Relaxed structures from a DFT study of N on O's site next to N on O's site in InGaZnO4 (P2/m); Ga and Zn ordered in rows

They can include metastable forms, forms that only their symmetry keeps from distorting, and reference structures, such as a clean host or a free molecule. Many lattices were held, and may come from another functional. Learned potentials proposed many of the starting structures, and made any amorphous part.

A supercell with the defect (12 Ga, 12 In, 2 N, 46 O and 12 Zn atoms, charge +2, net moment 2 μB), relaxed in r2SCAN:
84
Lattice="1.6403 4.7527 -8.5799 1.5974 -6.6892 -8.6074 -9.9304 5.6838 -0.0275" pbc="T T T"
Zn 3.223 -1.927 -17.181
O -0.147 -0.057 -16.964
O -5.009 2.799 -16.866
O -1.758 0.906 -14.953
O -6.615 3.8 -14.956
Ga -5.011 2.8 -14.737
Zn -0.06 -0.009 -14.628
O -4.963 2.777 -12.795
O -6.704 5.679 -12.836
O 1.714 -2.949 -12.727
O -3.26 -0.089 -12.676
O -0.068 -0.047 -12.593
O -1.634 2.91 -12.643
In 0.08 -2.028 -11.79
In -1.668 1.018 -11.703
In -6.608 3.736 -11.731
In -3.339 3.792 -11.652
In -4.995 0.887 -11.644
In 1.626 0.899 -11.552
O -0.024 -3.932 -10.698
O -5.01 4.704 -10.665
O 1.747 -1.005 -10.575
O -3.328 1.843 -10.64
O -6.638 7.532 -10.61
O -4.968 -1.029 -10.542
O -6.64 1.844 -10.545
O -0.063 1.851 -10.469
O -1.712 4.747 -10.47
N -0.894 -1.387 -9.894
N -0.194 -1.797 -8.886
Zn -0.083 -3.863 -8.711
Zn -3.402 1.94 -8.666
Zn -5.015 4.74 -8.705
Ga -5.078 -0.995 -8.587
Ga 1.627 -0.954 -8.638
Ga -6.68 1.859 -8.602
Zn -6.621 7.559 -8.635
Ga -3.347 7.584 -8.612
Ga -0.049 1.873 -8.522
Ga -1.714 4.744 -8.533
O -3.489 -1.995 -8.383
O -5.056 0.887 -8.408
O 1.586 0.91 -8.383
O -6.707 3.757 -8.368
Zn -2.006 -0.82 -8.326
O -8.313 0.962 -8.296
O -0.098 3.766 -8.346
O -1.716 1.048 -8.206
O -3.335 3.843 -8.212
O -4.915 6.643 -8.234
O -8.506 4.624 -6.595
O -5.06 -0.99 -6.452
O -6.696 1.842 -6.481
O -0.028 -3.714 -6.408
O -0.033 1.839 -6.424
O -1.708 4.742 -6.371
O -1.628 -0.946 -6.343
O -6.561 7.583 -6.279
Ga -8.318 0.945 -6.188
O -3.29 1.95 -6.228
O -4.97 4.769 -6.208
Zn -5 0.944 -6.057
Ga -1.668 0.996 -6.056
Zn -6.71 3.781 -6.142
Ga -3.335 3.828 -6.113
Zn 0.018 3.795 -6.094
Zn -8.277 6.574 -6.065
Ga -4.938 6.642 -6.113
Zn -3.404 -1.929 -6.01
Ga -0.073 -1.919 -5.896
O -1.643 0.896 -4.155
O -6.728 3.757 -4.151
O -0.057 -1.935 -4.052
O -4.954 0.954 -4.077
O -3.309 3.862 -4.114
O -8.215 6.571 -4.082
In -5.078 4.654 -3.206
In -6.664 1.847 -3.121
In -3.31 1.881 -3.056
In 0.056 1.85 -3.051
In -8.285 4.706 -2.98
In -1.677 -0.939 -2.92
O -0.002 -0.024 -1.97
O -4.984 2.87 -1.97

A supercell with the defect (12 Ga, 12 In, 2 N, 46 O and 12 Zn atoms, charge +2, net moment 2 μB), relaxed in HSE06:
84
Lattice="1.6403 4.7527 -8.5799 1.5974 -6.6892 -8.6074 -9.9304 5.6838 -0.0275" pbc="T T T"
O -0.164 -0.063 -16.973
O -5.004 2.804 -16.87
O -1.764 0.903 -14.927
O -6.61 3.799 -14.947
Ga -5.007 2.803 -14.726
Zn -0.064 -0.012 -14.617
O -4.969 2.78 -12.785
O -6.702 5.676 -12.828
O 1.708 -2.943 -12.709
O -3.263 -0.091 -12.66
O -0.076 -0.052 -12.57
O -1.64 2.923 -12.638
In 0.077 -2.03 -11.782
In -1.672 1.034 -11.722
In -6.61 3.737 -11.724
In -3.343 3.798 -11.652
In -4.997 0.888 -11.638
In 1.623 0.9 -11.554
O -0.029 -3.94 -10.711
O -3.328 1.847 -10.656
O -5.01 4.708 -10.673
O -4.972 -1.032 -10.551
O 1.753 -0.994 -10.576
O -6.643 7.536 -10.625
O -6.642 1.843 -10.547
O -0.067 1.856 -10.482
O -1.71 4.751 -10.482
N -0.862 -1.408 -9.869
N -0.16 -1.812 -8.876
Zn -0.084 -3.888 -8.721
Zn -3.399 1.935 -8.678
Ga -8.29 4.737 -8.669
Zn -5.009 4.743 -8.709
Ga -5.081 -0.999 -8.596
Ga -6.684 1.854 -8.607
Zn 1.625 4.757 -8.581
Zn -6.624 7.565 -8.646
Ga -0.059 1.872 -8.535
Ga -1.718 4.742 -8.548
O -3.496 -1.999 -8.388
O -5.064 0.88 -8.419
O 1.575 0.912 -8.391
O -6.708 3.751 -8.374
O -0.109 3.762 -8.355
Zn -1.996 -0.834 -8.313
O -8.307 0.957 -8.297
O -1.714 1.042 -8.214
O -3.327 3.841 -8.219
O -4.912 6.653 -8.241
O -8.5 4.628 -6.585
O -6.701 1.837 -6.478
O -0.02 -3.719 -6.387
O -5.065 -0.993 -6.447
O -0.042 1.841 -6.423
O -1.711 4.741 -6.366
O -1.616 -0.945 -6.336
O -6.553 7.59 -6.271
Ga -8.313 0.94 -6.177
O -3.281 1.956 -6.223
O -4.957 4.777 -6.205
Zn -4.999 0.943 -6.052
Zn -6.705 3.777 -6.142
Ga -3.327 3.831 -6.11
Zn 0.016 3.796 -6.084
Zn -8.282 6.583 -6.056
Ga -4.937 6.646 -6.11
Zn -3.405 -1.929 -6.009
Ga -1.664 0.998 -6.05
Ga -0.06 -1.922 -5.894
O -1.644 0.899 -4.155
O -0.059 -1.937 -4.055
O -4.959 0.96 -4.068
O -6.732 3.755 -4.147
O -3.312 3.868 -4.105
O -8.217 6.578 -4.069
In -5.089 4.652 -3.22
In -6.67 1.848 -3.124
In -3.312 1.883 -3.065
In 0.054 1.852 -3.05
In -8.289 4.708 -2.986
In -1.678 -0.936 -2.929
O -0.006 -0.026 -1.985
O -4.985 2.875 -1.985
Ga -4.993 2.832 -0.057

A supercell with the defect (12 Ga, 12 In, 2 N, 46 O and 12 Zn atoms, charge +2, net moment 2 μB), relaxed in PBEsol:
84
Lattice="1.6403 4.7527 -8.5799 1.5974 -6.6892 -8.6074 -9.9304 5.6838 -0.0275" pbc="T T T"
Zn 3.224 -1.927 -17.181
O -0.142 -0.055 -16.964
O -5.01 2.799 -16.864
O -1.758 0.907 -14.966
O -6.618 3.797 -14.957
Ga -5.01 2.8 -14.734
Zn -0.063 -0.008 -14.629
O -4.964 2.777 -12.792
O -6.703 5.678 -12.833
O 1.709 -2.946 -12.727
O -3.26 -0.086 -12.675
O -0.068 -0.044 -12.599
O -1.635 2.906 -12.644
In 0.075 -2.024 -11.787
In -1.667 1.016 -11.695
In -6.609 3.736 -11.73
In -3.34 3.791 -11.65
In -4.995 0.887 -11.643
In 1.626 0.899 -11.555
O -0.024 -3.93 -10.692
O -5.011 4.704 -10.663
O 1.745 -1.003 -10.573
O -3.329 1.843 -10.636
O -6.64 7.534 -10.611
O -4.97 -1.028 -10.545
O -6.643 1.845 -10.546
O -0.059 1.851 -10.469
O -1.711 4.747 -10.473
N -0.887 -1.392 -9.889
N -0.188 -1.803 -8.881
Zn -0.079 -3.857 -8.707
Zn -3.402 1.937 -8.663
Ga -8.298 4.73 -8.663
Zn -5.012 4.741 -8.705
Ga -5.078 -0.995 -8.589
Ga -6.681 1.859 -8.604
Zn -6.621 7.562 -8.639
Ga -3.347 7.583 -8.61
Ga -0.05 1.872 -8.522
Ga -1.713 4.744 -8.537
O -3.487 -1.992 -8.385
O -5.057 0.888 -8.406
O -6.7 3.759 -8.362
O -8.341 6.596 -8.403
Zn -1.997 -0.826 -8.332
O -8.314 0.959 -8.294
O -0.095 3.766 -8.344
O -1.717 1.044 -8.204
O -3.335 3.84 -8.214
O -4.92 6.643 -8.238
O -8.501 4.626 -6.59
O -5.058 -0.99 -6.452
O -6.695 1.843 -6.481
O -0.031 -3.716 -6.413
O -0.035 1.842 -6.425
O -1.708 4.745 -6.375
O -1.632 -0.949 -6.346
O -6.564 7.583 -6.281
Ga -8.316 0.943 -6.185
O -3.295 1.949 -6.235
O -4.97 4.77 -6.21
Zn -5.002 0.942 -6.056
Ga -1.67 0.997 -6.054
Zn -6.708 3.78 -6.141
Ga -3.334 3.828 -6.114
Zn 0.014 3.796 -6.093
Zn -8.28 6.576 -6.065
Ga -4.939 6.643 -6.113
Zn -3.405 -1.931 -6.009
Ga -0.072 -1.919 -5.899
O -1.645 0.898 -4.154
O -6.726 3.756 -4.155
O -0.057 -1.935 -4.055
O -4.954 0.953 -4.079
O -3.309 3.858 -4.116
O -8.217 6.575 -4.085
In -5.078 4.654 -3.206
In -6.663 1.848 -3.12
In -3.31 1.882 -3.054
In 0.054 1.852 -3.051
In -8.286 4.707 -2.985
In -1.677 -0.94 -2.923
O -0.003 -0.024 -1.969
O -4.984 2.869 -1.971

A supercell with the defect (12 Ga, 12 In, 2 N, 46 O and 12 Zn atoms, charge +2, net moment 2 μB), relaxed in RPBE:
84
Lattice="1.6403 4.7527 -8.5799 1.5974 -6.6892 -8.6074 -9.9304 5.6838 -0.0275" pbc="T T T"
O -0.129 -0.053 -16.961
O -5.018 2.795 -16.868
O -1.757 0.908 -14.976
O -6.612 3.81 -14.954
Ga -5.01 2.798 -14.735
Zn -0.056 -0.001 -14.633
O -4.948 2.773 -12.795
O -6.705 5.681 -12.837
O 1.738 -2.965 -12.745
O -3.237 -0.096 -12.667
O -0.052 -0.033 -12.611
O -1.622 2.872 -12.617
In 0.09 -2.03 -11.84
In -4.986 0.881 -11.656
In -6.597 3.733 -11.736
In -1.653 0.976 -11.631
In -3.328 3.777 -11.641
In 1.636 0.895 -11.55
O -0.013 -3.911 -10.696
O -5.005 4.7 -10.661
O 1.736 -1.026 -10.586
O -6.631 1.841 -10.551
O -3.332 1.83 -10.618
O -6.627 7.523 -10.604
O -4.965 -1.021 -10.535
O -0.039 1.845 -10.453
O -1.707 4.745 -10.466
N -0.954 -1.337 -9.991
N -0.28 -1.732 -8.951
Zn -0.09 -3.804 -8.713
Ga 1.597 -0.963 -8.655
Zn -5.029 4.738 -8.698
Zn 1.58 -6.663 -8.595
Ga -5.083 -0.996 -8.582
Ga -6.685 1.864 -8.611
Zn -3.412 1.944 -8.646
Zn -6.617 7.554 -8.631
Ga -3.346 7.573 -8.594
Ga -0.041 1.868 -8.511
Ga -1.71 4.747 -8.532
O -3.493 -1.999 -8.413
O -5.065 0.888 -8.392
O -6.724 3.76 -8.377
O -8.336 6.587 -8.406
Zn -2.025 -0.817 -8.318
O -8.326 0.981 -8.308
O -0.092 3.767 -8.343
O -1.715 1.051 -8.214
O -3.336 3.851 -8.213
O -4.922 6.637 -8.235
O -8.528 4.613 -6.614
O -6.698 1.853 -6.468
O -0.035 -3.696 -6.437
O -5.051 -0.996 -6.448
O -0.028 1.833 -6.416
O -1.706 4.743 -6.35
O -1.648 -0.947 -6.324
O -6.562 7.578 -6.265
Ga -8.321 0.958 -6.188
O -3.295 1.948 -6.236
O -4.982 4.766 -6.219
Zn -5.006 0.942 -6.059
Zn -6.725 3.793 -6.134
Ga -3.342 3.83 -6.111
Zn 0.024 3.794 -6.108
Zn -8.271 6.557 -6.07
Ga -4.934 6.638 -6.097
Zn -3.407 -1.938 -5.978
Ga -1.67 1 -6.046
Ga -0.088 -1.914 -5.884
O -4.942 0.939 -4.082
O -1.638 0.893 -4.146
O -6.708 3.765 -4.145
O -3.312 3.851 -4.12
O -8.208 6.558 -4.091
O -0.046 -1.935 -4.045
In -5.053 4.657 -3.156
In -6.649 1.845 -3.127
In 0.065 1.846 -3.048
In -3.302 1.879 -3.049
In -8.273 4.702 -2.969
In -1.672 -0.948 -2.911
O 0.005 -0.025 -1.961
O -4.975 2.851 -1.96
